Relaxed crystal structures

Lu2HgO4 (Fd-3m), relaxed in r2SCAN:
{"group": "Fd-3m", "origin": 2, "cell": {"a": 9.435}, "sites": [["Hg", "8a", 0.125, 0.125, 0.125], ["Lu", "16d", 0.5, 0.5, 0.5], ["O", "32e", 0.2653, 0.2653, 0.2653]]}
